Relaxed structures from a DFT study of Mo substituting for Si at the (011) twin boundary in C54 TiSi2

They can include metastable forms and reference structures, such as a clean host or a free molecule. Learned potentials proposed many of the starting structures, and made any amorphous part.

A slab (MoSi127Ti64), relaxed in r2SCAN with the first 40 atoms held:
192
Lattice="9.5577 5.9227 0 -9.5577 5.9227 0 0 0 36.36" pbc="T T F"
Si 0.636 0.672 14.702
Si -5.349 3.63 14.705
Si -0.57 3.63 14.705
Si 4.209 3.63 14.705
Si -4.143 6.595 14.702
Si 0.636 6.595 14.702
Si 5.415 6.595 14.702
Si -0.57 9.553 14.705
Si -2.964 2.669 15.547
Si 1.815 2.669 15.547
Si -6.527 5.633 15.548
Si -1.748 5.633 15.548
Si 3.031 5.633 15.548
Si 7.81 5.633 15.548
Si -2.964 8.592 15.547
Si 1.815 8.592 15.547
Ti -0.604 1.732 16.701
Ti -4.108 4.691 16.7
Ti 0.671 4.692 16.7
Ti 5.45 4.691 16.7
Ti -5.383 7.656 16.701
Ti -0.604 7.655 16.701
Ti 4.175 7.655 16.701
Ti 0.671 10.614 16.7
Si -2.963 2.673 17.856
Si 1.816 2.673 17.856
Si -6.526 5.635 17.856
Si -1.747 5.635 17.856
Si 3.032 5.635 17.856
Si 7.811 5.635 17.856
Si -2.963 8.596 17.856
Si 1.816 8.596 17.856
Si 0.637 0.671 18.694
Si -5.348 3.632 18.695
Si -0.569 3.632 18.695
Si 4.21 3.632 18.695
Si -4.142 6.594 18.694
Si 0.637 6.594 18.694
Si 5.416 6.594 18.694
Si -0.569 9.555 18.695
Si -0.214 3.077 6.498
Si 4.565 3.078 6.498
Si -0.214 9 6.498
Si 4.566 9.001 6.498
Si -5.43 5.34 6.906
Si -0.65 5.34 6.906
Si 4.128 5.34 6.906
Si -0.651 11.263 6.906
Ti -2.95 4.286 7.746
Ti 1.829 4.285 7.746
Ti 6.607 4.286 7.746
Ti 1.829 10.208 7.746
Ti -1.767 1.413 7.801
Ti -6.546 7.336 7.801
Ti -1.767 7.335 7.801
Ti 3.011 7.336 7.801
Si -8.889 6.335 8.734
Si -4.11 6.335 8.734
Si 0.669 6.335 8.734
Si 5.447 6.335 8.734
Si -5.333 3.397 8.818
Si -0.554 3.396 8.818
Si 4.225 3.397 8.818
Si -0.554 9.319 8.818
Si -2.967 2.441 9.727
Si 1.812 2.441 9.727
Si -6.502 5.354 9.725
Si -1.723 5.354 9.725
Si 3.056 5.354 9.725
Si 7.835 5.354 9.726
Si -2.967 8.363 9.727
Si 1.812 8.363 9.727
Ti -0.564 1.477 10.703
Ti -4.131 4.471 10.728
Ti 0.648 4.471 10.728
Ti 5.427 4.471 10.728
Ti -5.343 7.4 10.703
Ti -0.564 7.4 10.703
Ti 4.215 7.4 10.703
Ti 0.648 10.394 10.728
Si -1.752 3.527 11.686
Si 3.026 3.527 11.686
Si -7.726 6.507 11.668
Si -2.947 6.507 11.668
Si 1.831 6.507 11.668
Si 6.61 6.507 11.668
Si -1.752 9.45 11.686
Si 3.026 9.45 11.686
Si 0.622 2.517 12.719
Si -5.333 5.481 12.723
Si -0.554 5.48 12.723
Si 4.225 5.48 12.723
Si -4.157 8.44 12.718
Si 0.622 8.44 12.719
Si 5.4 8.44 12.719
Si -0.554 11.403 12.723
Ti -1.749 1.593 13.671
Ti -2.965 4.553 13.672
Ti 1.814 4.554 13.672
Ti 6.593 4.554 13.672
Ti -6.528 7.516 13.67
Ti -1.749 7.516 13.671
Ti 3.03 7.515 13.671
Ti 1.814 10.477 13.672
Ti -1.744 1.595 19.729
Ti -2.967 4.555 19.726
Ti 1.813 4.556 19.73
Ti 6.592 4.556 19.727
Ti -6.523 7.518 19.729
Ti -1.745 7.516 19.727
Ti 3.034 7.517 19.731
Ti 1.811 10.478 19.728
Si 0.624 2.528 20.683
Si -5.334 5.487 20.679
Si -0.556 5.487 20.682
Si 4.226 5.487 20.682
Si 0.621 8.447 20.683
Si 5.402 8.449 20.681
Si -4.155 8.452 20.684
Si -0.556 11.411 20.681
Si -1.759 3.537 21.722
Si 3.023 3.544 21.731
Si -7.736 6.497 21.72
Si -2.959 6.495 21.719
Si 1.823 6.5 21.729
Si 6.599 6.5 21.725
Si -1.756 9.462 21.724
Si 3.024 9.461 21.722
Ti -0.564 1.497 22.677
Ti -4.152 4.456 22.676
Ti 0.626 4.462 22.683
Ti 5.405 4.462 22.686
Ti -5.345 7.419 22.678
Ti -0.563 7.419 22.687
Ti 4.217 7.423 22.679
Ti 0.632 10.381 22.676
Si -2.952 2.427 23.647
Si 1.816 2.421 23.637
Si -6.537 5.378 23.633
Si -1.76 5.371 23.634
Si 3.02 5.388 23.649
Si 7.801 5.389 23.636
Si -2.962 8.339 23.618
Si 1.828 8.343 23.639
Si 0.631 0.455 24.665
Si -5.335 3.438 24.682
Si -0.557 3.43 24.691
Si 4.218 3.435 24.687
Si -4.154 6.372 24.668
Si 0.639 6.379 24.683
Si 5.402 6.391 24.684
Si -0.56 9.352 24.672
Ti 6.597 4.355 25.625
Ti -6.528 7.314 25.617
Ti -1.739 7.301 25.587
Ti 1.826 10.266 25.642
Ti -1.757 1.402 25.651
Ti 1.831 4.345 25.669
Ti -2.944 4.355 25.669
Ti 3.032 7.343 25.657
Si 0.66 2.295 26.615
Si -4.125 8.208 26.566
Si 5.415 8.252 26.614
Si -0.583 11.214 26.616
Si -5.345 5.312 26.655
Si -0.567 5.286 26.652
Si 4.225 5.3 26.663
Si 0.634 8.259 26.661
Si -2.925 6.303 27.543
Si -1.759 9.165 27.536
Si 3.057 3.246 27.612
Si -7.731 6.251 27.555
Si 1.818 6.263 27.552
Si -1.736 3.298 27.678
Si 6.564 6.265 27.664
Si 3.025 9.259 27.657
Ti -0.535 1.252 28.609
Ti 5.507 4.106 28.577
Ti 0.677 4.203 28.553
Ti -4.098 4.28 28.594
Ti -5.276 7.19 28.616
Ti 4.174 7.254 28.59
Ti 0.517 10.2 28.639
Ti -0.591 7.178 28.668
Si -2.946 2.033 29.434
Si 1.828 2.215 29.486
Si 1.709 8.236 29.483
Si 7.712 5.181 29.571
Si -7.225 5.838 29.814
Mo -2.363 8.687 29.824
Si 2.117 5.986 29.875
Si -2.966 6.25 29.887
